Relaxed structures from a DFT study of an O vacancy near the interface of orthorhombic Hf0.5Zr0.5O2(100) on amorphous SiO2

They can include metastable forms and reference structures, such as a clean host or a free molecule. Learned potentials proposed many of the starting structures, and made any amorphous part.

A periodic cell (Hf25O173Si37Zr25, charge +2), relaxed in r2SCAN:
260
Lattice="11.3069 0 0 0.0483 11.343 0 0 0 25.8547" pbc="T T T"
O 9.708 8.005 0.032
O 6.751 1.085 0.118
O 2.901 6.012 0.104
O 11.232 10.264 0.053
O 4.977 7.642 0.213
O 9.332 1.893 0.257
O 0.392 6.814 0.279
O 7.298 8.854 0.267
O 4.906 4.141 0.372
O 2.5 10.943 0.379
Zr 9.125 4.145 0.942
Zr 2.429 1.867 0.951
Hf 1.12 5.011 0.954
Hf 3.597 9.301 1.029
Zr 11.309 8.606 1.225
Hf 5.924 2.796 1.334
Zr 4.65 5.845 1.297
Zr 6.843 10.718 1.253
Hf 10.474 0.624 1.432
Hf 8.24 7.412 1.418
O 8.803 10.767 1.738
O 4.26 1.627 1.767
O 10.932 3.723 1.819
O 6.599 6.218 1.86
O 1.899 8.473 1.851
O 7.683 3.347 2.411
O 2.032 3.423 2.438
O 5.31 10.11 2.366
O 0.939 1.113 2.457
O 3.159 5.605 2.623
O 8.901 5.627 2.588
O 4.181 7.923 2.647
O 9.905 7.952 2.581
O 6.492 1.044 2.727
O 11.039 10.259 2.696
O 0.686 6.184 2.916
O 5.273 4.077 2.977
O 7.482 8.707 2.97
O 9.787 1.651 3.097
O 3.014 10.762 3.057
Zr 4.596 0.543 3.613
Zr 0.256 2.879 3.616
Zr 7.055 5.144 3.65
Zr 2.43 7.365 3.613
Zr 9.265 9.73 3.729
Hf 7.947 1.842 4.013
Hf 3.423 4.109 4.012
Hf 10.303 6.331 4.024
Hf 5.65 8.623 3.954
Hf 1.257 10.916 3.989
O 3.494 2.022 4.461
O 10.335 4.269 4.521
O 5.82 6.564 4.472
O 1.237 8.821 4.491
O 8.088 11.136 4.529
O 0.501 1.317 5.044
O 5.064 10.371 5.023
O 7.291 3.584 5.055
O 2.752 5.846 5.112
O 9.565 8.124 5.069
O 1.676 3.59 5.245
O 8.464 5.86 5.229
O 6.173 1.331 5.337
O 3.936 8.12 5.259
O 10.708 10.418 5.285
O 4.684 4.289 5.714
O 0.182 6.554 5.726
O 6.957 8.847 5.68
O 2.46 11.118 5.739
O 9.163 2.049 5.761
Zr 2.298 1.836 6.295
Zr 9.1 4.113 6.302
Zr 4.567 6.381 6.279
Zr 0.07 8.666 6.276
Zr 6.844 10.924 6.29
Hf 10.362 0.669 6.618
Hf 8.116 7.463 6.594
Hf 3.643 9.713 6.612
Hf 5.848 2.913 6.664
Hf 1.356 5.169 6.664
O 6.418 6.273 7.122
O 1.923 8.586 7.131
O 4.123 1.785 7.2
O 10.938 4.016 7.184
O 8.673 10.881 7.184
O 0.813 1.179 7.639
O 7.607 3.476 7.732
O 3.135 5.695 7.705
O 9.88 8.001 7.656
O 5.386 10.279 7.663
O 11.035 10.26 7.845
O 8.77 5.73 7.862
O 4.272 8.02 7.877
O 6.512 1.2 7.998
O 1.972 3.438 7.979
O 7.502 8.611 8.34
O 9.748 1.803 8.443
O 5.22 3.997 8.445
O 0.739 6.312 8.358
O 3.045 10.856 8.395
Zr 6.923 5.269 8.919
Zr 2.492 7.478 8.882
Zr 9.206 9.791 8.892
Zr 4.72 0.683 8.975
Zr 0.152 2.933 8.974
Hf 10.195 6.477 9.185
Hf 1.2 10.895 9.166
Hf 5.69 8.754 9.29
Hf 7.908 1.979 9.357
Hf 3.406 4.093 9.362
O 5.68 6.657 9.713
O 1.208 8.831 9.666
O 10.295 4.413 9.851
O 3.494 2.014 10.02
O 8.268 11.334 9.992
O 0.578 1.271 10.187
O 2.709 5.878 10.286
O 9.591 8.208 10.252
O 5.153 10.508 10.264
O 7.276 3.756 10.444
O 8.392 6.034 10.43
O 10.694 10.436 10.383
O 3.87 8.258 10.571
O 6.162 1.509 10.655
O 1.58 3.605 10.709
O 11.3 6.606 11.036
O 7.011 9.002 10.966
O 4.627 4.347 11.089
O 9.156 2.276 11.168
O 2.252 10.908 11.156
Zr 0.126 8.722 11.44
Zr 9.031 4.336 11.501
Zr 4.442 6.459 11.469
Zr 2.155 1.626 11.553
Hf 9.996 0.489 11.681
Zr 6.744 11.018 11.69
Hf 8.225 7.624 11.844
Hf 1.223 5.348 11.89
Hf 5.871 3.091 12.113
O 6.378 6.44 12.201
O 1.802 8.285 12.336
Hf 3.338 9.553 12.3
O 10.842 4.087 12.588
O 8.473 11.18 12.617
O 0.215 1.564 12.757
O 2.987 5.892 12.883
O 9.89 8.236 12.906
O 3.457 1.114 13.014
O 8.765 5.874 13.048
O 10.984 10.404 12.97
O 5.13 10.453 13.081
O 6.08 1.325 13.173
O 4.596 7.824 13.209
O 7.408 3.86 13.26
O 1.871 3.36 13.402
Si 0.265 2.985 13.486
O 4.541 3.512 13.648
Si 6.088 7.337 13.593
O 7.285 8.37 13.56
Si 4.775 0.56 13.783
O 0.779 5.94 13.846
Si 10.331 9.346 14.01
Si 7.725 5.224 14.115
O 2.672 9.97 14.176
Si 2.265 6.233 14.37
Si 3.18 3.622 14.459
O 6.46 6.119 14.661
O 0.268 8.823 14.897
O 10.987 2.881 15.001
O 9.178 9.647 15.122
O 2.903 5.011 15.241
Si 1.856 9.053 15.195
O 2.502 7.561 15.251
O 4.744 0.678 15.421
O 8.603 4.992 15.513
O 2.921 2.5 15.621
Si 10.625 1.739 16.024
O 0.307 0.52 16.122
O 9.092 1.213 16.106
Si 4.169 1.845 16.395
Si 9.51 5.83 16.509
O 9.447 7.395 16.544
O 5.276 3.062 16.576
Si 9.2 9.034 16.612
O 1.769 9.748 16.702
O 10.955 5.109 16.789
Si 0.515 10.615 17.21
O 7.793 9.201 17.426
O 10.435 9.754 17.389
Si 8.712 1.733 17.588
O 10.264 2.648 17.604
O 7.668 2.889 17.607
Si 6.17 3.473 17.834
O 3.757 1.398 17.91
Si 10.552 4.251 18.097
O 6.45 5.057 18.095
O 9.081 5.162 18.2
O 0.616 0.14 18.574
O 8.63 0.624 18.684
Si 7.203 8.748 18.886
O 5.631 2.718 19.139
Si 7.611 5.637 19.067
O 7.765 7.219 19.087
O 5.604 8.68 19.162
Si 4.34 1.757 19.395
O 0.146 4.254 19.38
O 1.076 6.723 19.602
O 1.094 9.377 19.809
O 7.797 9.81 19.956
Si 0.452 10.826 20.048
O 4.827 0.412 20.117
Si 8.704 11.132 20.104
O 3.243 8.049 20.332
Si 0.955 5.302 20.375
Si 1.632 8.017 20.442
O 10.199 10.682 20.402
O 3.388 2.523 20.456
O 7.566 4.946 20.497
Si 4.787 8.44 20.573
O 2.434 4.831 20.723
O 5.003 4.483 21.105
O 1.073 0.384 21.171
O 8.151 0.831 21.196
Si 3.539 3.866 21.391
O 5.53 7.254 21.372
O 4.894 9.689 21.582
Si 6.508 4.494 21.694
O 0.105 5.457 21.727
Si 4.779 11.281 21.68
O 0.967 7.911 21.917
O 6.962 3.016 22.101
O 3.361 0.359 22.364
Si 7.277 1.468 22.392
O 5.931 0.601 22.528
Si 1.793 0.617 22.597
Si 0.432 6.646 22.814
O 6.532 5.54 22.927
O 3.385 3.728 22.997
Si 5.601 6.884 22.961
O 1.485 2.116 23.116
O 4.148 6.667 23.605
O 8.15 1.42 23.746
O 10.409 6.83 23.688
O 1.304 10.9 23.697
O 1.669 6.29 23.759
O 6.31 8.094 23.784
Si 2.547 2.88 24.13
Si 2.881 6.964 24.626
O 3.364 1.776 24.955
O 2.733 8.495 25.109
Si 5.938 8.652 25.25
Si 7.958 1.921 25.258
Si 10.212 6.476 25.283
Si 1.181 11.094 25.285
O 1.877 3.61 25.464
O 10.707 4.835 25.518
O 7.468 3.424 25.604
O 5.254 10.086 25.57
O 0.623 1.227 25.771
O 8.655 5.925 25.816

A periodic cell (Hf25O173Si37Zr25, charge +2), relaxed in HSE06:
260
Lattice="11.3069 0 0 0.0483 11.343 0 0 0 25.8547" pbc="T T T"
O 11.263 10.282 0.016
O 6.801 1.088 0.104
O 2.905 6.043 0.083
O 9.359 1.901 0.235
O 4.966 7.704 0.208
O 0.388 6.797 0.268
O 7.297 8.873 0.268
O 4.926 4.159 0.403
O 2.512 10.979 0.362
Zr 2.474 1.864 0.911
Zr 9.162 4.136 0.93
Hf 1.132 4.996 0.919
Hf 3.593 9.345 1.073
Zr 4.671 5.889 1.242
Zr 0.04 8.609 1.151
Zr 6.884 10.741 1.249
Hf 5.962 2.804 1.333
Hf 10.512 0.62 1.402
Hf 8.271 7.41 1.382
O 8.841 10.757 1.726
O 4.296 1.618 1.754
O 10.963 3.73 1.823
O 6.612 6.223 1.855
O 1.896 8.476 1.895
O 0.983 1.105 2.436
O 7.738 3.343 2.408
O 2.072 3.42 2.42
O 5.392 10.105 2.397
O 9.969 7.94 2.527
O 3.264 5.601 2.632
O 8.927 5.627 2.572
O 6.535 1.047 2.703
O 4.199 7.939 2.652
O 11.083 10.243 2.662
O 0.76 6.157 2.92
O 5.348 4.02 3.009
O 7.553 8.669 2.973
O 3.071 10.74 3.006
O 9.846 1.647 3.074
Zr 4.654 0.522 3.584
Zr 0.318 2.853 3.579
Zr 7.094 5.123 3.623
Zr 2.47 7.332 3.595
Zr 9.319 9.7 3.685
Hf 5.704 8.597 3.941
Hf 8.005 1.827 3.986
Hf 3.481 4.081 3.988
Hf 10.354 6.306 3.986
Hf 1.306 10.886 3.953
O 3.55 1.989 4.443
O 10.402 4.249 4.503
O 5.875 6.536 4.481
O 1.321 8.798 4.514
O 8.154 11.113 4.495
O 0.571 1.287 5.013
O 7.362 3.566 5.041
O 9.638 8.097 5.032
O 5.117 10.349 5.001
O 2.812 5.821 5.124
O 1.734 3.56 5.216
O 8.528 5.83 5.197
O 10.774 10.38 5.249
O 6.239 1.303 5.295
O 4.003 8.081 5.263
O 9.237 2.026 5.734
O 4.728 4.266 5.709
O 0.235 6.523 5.723
O 7.024 8.83 5.654
O 2.519 11.086 5.708
Zr 9.186 4.076 6.247
Zr 0.123 8.629 6.236
Zr 6.916 10.899 6.235
Zr 2.354 1.8 6.253
Zr 4.623 6.338 6.263
Hf 8.171 7.425 6.545
Hf 10.435 0.635 6.585
Hf 5.904 2.878 6.629
Hf 1.414 5.126 6.649
Hf 3.693 9.678 6.58
O 6.478 6.235 7.104
O 8.742 10.844 7.142
O 4.185 1.729 7.161
O 11.014 3.969 7.165
O 1.963 8.562 7.167
O 0.893 1.124 7.602
O 9.936 7.951 7.62
O 5.447 10.25 7.598
O 7.688 3.431 7.691
O 3.189 5.667 7.756
O 8.827 5.679 7.8
O 11.097 10.207 7.81
O 6.593 1.163 7.928
O 2.057 3.378 7.918
O 4.32 7.984 7.859
O 7.576 8.597 8.297
O 9.853 1.723 8.417
O 5.289 3.935 8.421
O 0.815 6.252 8.391
O 3.122 10.801 8.404
Zr 7.023 5.161 8.839
Zr 9.268 9.75 8.839
Zr 4.811 0.656 8.901
Zr 2.542 7.436 8.861
Zr 0.26 2.869 8.952
Hf 10.229 6.406 9.132
Hf 1.265 10.778 9.132
Hf 5.76 8.762 9.204
Hf 8.015 1.907 9.297
Hf 3.414 4.008 9.382
O 5.809 6.64 9.631
O 1.218 8.729 9.683
O 10.331 4.335 9.752
O 8.309 11.255 9.921
O 3.609 1.937 10.024
O 0.713 1.152 10.138
O 9.649 8.165 10.218
O 5.298 10.499 10.158
O 7.409 3.691 10.383
O 2.78 5.838 10.439
O 8.445 5.973 10.363
O 10.745 10.376 10.358
O 3.947 8.21 10.526
O 6.288 1.455 10.569
O 1.66 3.539 10.589
O 7.028 8.921 10.941
O 4.755 4.318 11.017
O 9.287 2.223 11.124
O 11.144 6.485 11.09
Zr 4.676 6.39 11.227
O 2.29 10.695 11.279
Zr 9.166 4.3 11.448
Zr 0.09 8.645 11.409
Zr 2.257 1.486 11.508
Zr 6.8 10.943 11.612
Hf 10.107 0.448 11.665
Hf 8.231 7.537 11.815
Hf 6.065 3.007 12.008
Hf 1.276 5.6 12
O 6.483 6.286 12.129
O 1.777 7.759 12.189
Hf 3.293 9.237 12.415
O 11.027 4.136 12.476
O 8.548 11.122 12.509
O 0.374 1.579 12.664
O 9.837 8.249 12.858
O 11.084 10.306 12.939
O 6.087 1.166 13.026
O 8.838 5.8 13
O 5.01 10.328 13.03
O 3.433 1.06 13.07
O 4.541 7.452 13.108
O 2.088 3.425 13.237
O 7.6 3.737 13.197
Si 0.48 3.027 13.342
O 4.753 3.431 13.457
Si 6.083 7.096 13.547
O 7.189 8.223 13.525
Si 4.783 0.471 13.73
O 1.07 5.776 13.999
Si 10.292 9.333 13.989
Si 7.85 5.105 14.108
Si 3.425 3.635 14.273
O 2.597 9.387 14.268
O 6.47 5.888 14.567
O 11.224 2.946 14.837
O 3.378 5.158 14.804
O 0.122 8.634 14.893
O 9.126 9.841 14.988
Si 1.967 5.787 15.338
O 4.839 0.682 15.357
Si 1.654 8.768 15.417
O 3.167 2.62 15.499
O 8.635 5.038 15.531
O 2.138 7.287 15.904
Si 10.764 1.938 15.961
O 0.253 0.575 16.055
O 9.177 1.645 16.113
Si 4.365 1.916 16.325
O 9.028 7.616 16.319
O 5.532 3.058 16.529
O 1.591 4.679 16.542
Si 8.95 9.227 16.49
Si 9.192 6.066 16.672
O 1.532 9.739 16.732
O 10.746 5.712 16.84
Si 0.32 10.699 17.182
O 10.685 3.001 17.345
O 7.534 9.515 17.258
O 10.204 9.9 17.304
Si 0.296 4.542 17.487
Si 8.985 2.261 17.601
O 7.85 3.319 17.724
O 3.845 1.532 17.818
Si 6.26 3.656 17.848
O 6.172 5.249 18.146
O 8.68 5.738 18.154
O 0.477 0.221 18.537
O 8.947 1.139 18.697
Si 6.975 9.177 18.771
Si 7.348 6.036 19.006
O 5.718 2.799 19.093
O 0.545 4.545 19.063
O 7.331 7.637 19.091
O 5.396 9.201 19.178
Si 4.378 1.913 19.32
O 1.341 6.965 19.608
O 7.706 10.3 19.682
O 0.78 9.469 19.835
Si 8.633 0.19 20
Si 0.314 10.977 20.04
O 4.775 0.573 20.091
O 3.4 2.71 20.336
Si 1.13 5.498 20.251
O 7.445 5.368 20.458
Si 1.586 8.282 20.517
O 3.138 8.705 20.529
O 10.084 10.966 20.487
Si 4.731 8.871 20.641
O 2.562 5.043 20.779
O 1.067 0.477 21.127
O 8.038 1.165 21.101
O 5.068 4.528 21.169
O 5.335 7.541 21.337
Si 3.585 3.97 21.374
O 0.171 5.58 21.552
Si 4.755 0.248 21.686
Si 6.566 4.782 21.688
O 5.114 10.021 21.713
O 0.911 8.034 21.97
O 7.234 3.413 22.183
O 3.336 0.531 22.338
Si 7.293 1.822 22.351
O 5.833 1.156 22.466
Si 1.762 0.702 22.558
Si 0.42 6.681 22.743
O 6.482 5.845 22.899
Si 5.501 7.132 22.902
O 3.372 3.741 22.968
O 1.426 2.173 23.136
O 4.088 6.84 23.601
O 10.395 6.751 23.642
O 8.142 1.534 23.701
O 1.633 6.348 23.741
O 1.325 10.952 23.657
O 6.223 8.313 23.754
Si 2.543 2.906 24.098
Si 2.822 7.033 24.625
O 3.36 1.801 24.928
Si 7.983 1.946 25.235
Si 10.224 6.454 25.244
O 2.65 8.538 25.186
Si 1.207 11.121 25.244
Si 5.919 8.735 25.262
O 1.905 3.621 25.459
O 10.723 4.814 25.511
O 7.488 3.435 25.637
O 5.252 10.155 25.651
O 0.646 1.243 25.764
O 8.686 5.908 25.817
O 9.726 7.997 25.836

A periodic cell (Hf25O173Si37Zr25, charge +2), relaxed in HSE06:
260
Lattice="11.3069 0 0 0.0483 11.343 0 0 0 25.8547" pbc="T T T"
O 11.237 10.266 0.026
O 6.773 1.068 0.127
O 2.901 6.022 0.102
O 9.342 1.861 0.211
O 4.969 7.675 0.217
O 0.383 6.786 0.274
O 7.294 8.855 0.265
O 2.488 10.952 0.349
O 4.932 4.149 0.392
Zr 2.453 1.841 0.929
Zr 9.151 4.115 0.913
Hf 1.122 4.987 0.937
Hf 3.584 9.327 1.067
Zr 11.333 8.594 1.162
Hf 5.947 2.786 1.33
Zr 4.667 5.864 1.257
Zr 6.871 10.713 1.26
Hf 10.493 0.604 1.407
Hf 8.264 7.391 1.382
O 8.828 10.741 1.734
O 4.281 1.61 1.762
O 10.945 3.709 1.816
O 6.608 6.211 1.857
O 1.887 8.46 1.891
O 0.967 1.087 2.438
O 7.723 3.328 2.395
O 2.055 3.403 2.429
O 5.373 10.087 2.399
O 9.954 7.924 2.534
O 3.242 5.586 2.635
O 8.92 5.609 2.566
O 6.518 1.028 2.712
O 4.188 7.921 2.653
O 11.069 10.227 2.667
O 0.746 6.142 2.92
O 5.331 4.023 2.997
O 7.539 8.661 2.967
O 3.056 10.732 2.998
O 9.827 1.634 3.071
Zr 4.64 0.506 3.588
Zr 0.3 2.84 3.581
Zr 7.087 5.11 3.62
Zr 2.46 7.32 3.597
Zr 9.307 9.686 3.691
Hf 5.694 8.58 3.942
Hf 7.989 1.814 3.986
Hf 3.467 4.07 3.991
Hf 10.341 6.292 3.99
Hf 1.294 10.873 3.954
O 3.544 1.981 4.442
O 10.386 4.237 4.499
O 5.865 6.521 4.48
O 1.31 8.784 4.514
O 8.146 11.101 4.5
O 0.56 1.274 5.007
O 7.348 3.554 5.035
O 9.626 8.084 5.037
O 5.108 10.334 5.002
O 2.802 5.81 5.13
O 1.719 3.55 5.205
O 8.516 5.819 5.197
O 10.763 10.367 5.25
O 6.233 1.289 5.3
O 3.992 8.067 5.261
O 9.226 2.016 5.728
O 4.717 4.255 5.709
O 0.224 6.512 5.721
O 7.017 8.816 5.653
O 2.513 11.072 5.699
Zr 2.347 1.792 6.247
Zr 9.173 4.065 6.248
Zr 0.112 8.616 6.238
Zr 6.907 10.886 6.236
Zr 4.617 6.327 6.265
Hf 10.421 0.625 6.581
Hf 5.892 2.867 6.631
Hf 1.408 5.114 6.646
Hf 8.166 7.414 6.552
Hf 3.686 9.666 6.579
O 6.47 6.228 7.104
O 8.727 10.834 7.147
O 4.182 1.71 7.15
O 11.005 3.961 7.153
O 1.952 8.554 7.173
O 0.882 1.114 7.583
O 9.93 7.941 7.629
O 5.444 10.233 7.601
O 7.676 3.424 7.686
O 3.183 5.656 7.769
O 8.822 5.673 7.804
O 11.08 10.196 7.807
O 6.586 1.153 7.937
O 2.061 3.368 7.882
O 4.311 7.971 7.855
O 7.569 8.587 8.302
O 9.834 1.719 8.406
O 5.281 3.929 8.417
O 0.808 6.235 8.388
O 3.118 10.792 8.387
Zr 7.015 5.153 8.839
Zr 9.258 9.745 8.843
Zr 4.806 0.639 8.896
Zr 0.256 2.86 8.929
Zr 2.531 7.419 8.862
Hf 10.228 6.402 9.143
Hf 1.26 10.757 9.117
Hf 5.752 8.748 9.206
Hf 8.008 1.901 9.301
Hf 3.401 4.002 9.374
O 5.792 6.627 9.635
O 10.326 4.334 9.75
O 1.202 8.709 9.681
O 8.322 11.255 9.944
O 3.627 1.936 9.991
O 0.683 1.128 10.096
O 9.633 8.169 10.232
O 5.276 10.484 10.168
O 7.397 3.686 10.375
O 8.438 5.974 10.367
O 10.735 10.371 10.359
O 1.651 3.461 10.504
O 2.751 5.823 10.485
O 3.929 8.194 10.505
O 6.289 1.437 10.59
O 7.018 8.916 10.945
O 4.743 4.312 11.026
O 9.27 2.227 11.129
O 11.153 6.512 11.099
Zr 4.666 6.384 11.238
O 2.277 10.698 11.205
Zr 2.219 1.514 11.437
Zr 9.161 4.302 11.443
Zr 0.077 8.665 11.408
Zr 6.781 10.934 11.637
Hf 10.073 0.443 11.663
Hf 8.238 7.54 11.827
Hf 6.056 2.995 12.005
Hf 1.275 5.691 12.091
O 6.477 6.296 12.132
O 1.776 7.803 12.222
Hf 3.304 9.297 12.344
O 11.02 4.195 12.481
O 8.521 11.125 12.538
O 0.362 1.61 12.596
O 9.865 8.228 12.887
O 11.05 10.322 12.945
O 3.398 1.079 12.996
O 8.831 5.804 12.993
O 5.003 10.362 13.018
O 6.076 1.17 13.063
O 2.055 3.512 13.135
O 4.548 7.494 13.097
O 7.581 3.743 13.188
Si 0.455 3.043 13.309
O 4.732 3.356 13.458
Si 6.082 7.114 13.546
O 7.195 8.236 13.526
Si 4.725 0.509 13.709
Si 10.325 9.316 14.014
Si 7.849 5.105 14.102
O 1.087 5.874 14.082
Si 3.377 3.667 14.185
O 2.598 9.623 14.167
O 3.447 5.222 14.607
O 6.482 5.907 14.571
O 11.23 2.915 14.792
O 0.214 8.687 14.898
O 9.151 9.716 15.058
O 4.671 0.739 15.346
Si 2.157 5.97 15.289
Si 1.764 8.919 15.343
O 2.951 2.679 15.405
O 8.653 4.985 15.501
O 2.434 7.492 15.712
O 0.301 0.531 16.005
Si 11.132 2.05 16.13
Si 4.099 1.953 16.287
O 9.513 1.891 16.41
O 5.209 3.148 16.487
O 9.203 7.481 16.461
Si 9.07 9.092 16.566
O 1.962 5.088 16.652
Si 9.312 5.886 16.688
O 1.643 9.784 16.729
O 10.835 5.439 16.805
Si 0.391 10.702 17.161
O 0.428 2.959 17.293
O 10.309 9.848 17.325
O 7.661 9.405 17.357
O 7.521 3.085 17.539
Si 0.686 4.561 17.477
Si 8.486 1.895 17.558
O 3.589 1.57 17.79
Si 5.996 3.641 17.796
O 6.127 5.205 18.12
O 8.694 5.475 18.119
O 0.496 0.244 18.514
O 8.414 0.765 18.596
Si 7.033 8.991 18.821
O 5.485 2.789 19.045
Si 7.384 5.861 18.967
O 0.768 4.672 19.074
O 7.374 7.449 19.066
O 5.446 9.102 19.169
Si 4.141 1.919 19.304
O 1.455 7.085 19.662
O 0.742 9.533 19.922
O 7.769 9.957 19.898
Si 0.301 11.054 20.026
O 4.569 0.572 20.054
Si 8.539 11.339 20.072
Si 1.254 5.608 20.281
O 3.243 2.746 20.372
O 7.455 5.2 20.418
O 10.059 11.118 20.416
Si 1.622 8.389 20.592
O 3.158 8.875 20.585
Si 4.764 8.895 20.651
O 2.676 5.18 20.88
O 1.02 0.561 21.129
O 7.883 1.03 21.102
O 5.101 4.383 21.206
Si 3.571 3.977 21.423
O 5.297 7.543 21.355
O 0.228 5.656 21.535
Si 4.68 0.258 21.655
Si 6.593 4.702 21.694
O 5.226 10.077 21.66
O 0.963 8.095 22.044
O 7.304 3.362 22.218
O 3.273 0.424 22.364
O 5.7 1.252 22.414
Si 7.221 1.772 22.364
Si 1.712 0.703 22.572
O 6.509 5.825 22.847
Si 0.449 6.716 22.761
Si 5.506 7.096 22.903
O 3.362 3.738 23.011
O 1.421 2.174 23.164
O 4.114 6.771 23.626
O 10.411 6.758 23.646
O 8.052 1.419 23.706
O 1.24 10.953 23.654
O 1.646 6.334 23.758
O 6.22 8.28 23.757
Si 2.537 2.893 24.131
Si 2.843 7.002 24.638
O 3.351 1.778 24.947
Si 7.955 1.902 25.231
Si 10.224 6.443 25.244
O 2.677 8.515 25.176
Si 1.174 11.109 25.246
Si 5.914 8.707 25.266
O 1.9 3.6 25.492
O 10.72 4.804 25.51
O 7.481 3.403 25.611
O 5.245 10.128 25.65
O 0.627 1.23 25.773
O 8.679 5.893 25.807
O 9.719 7.981 25.842
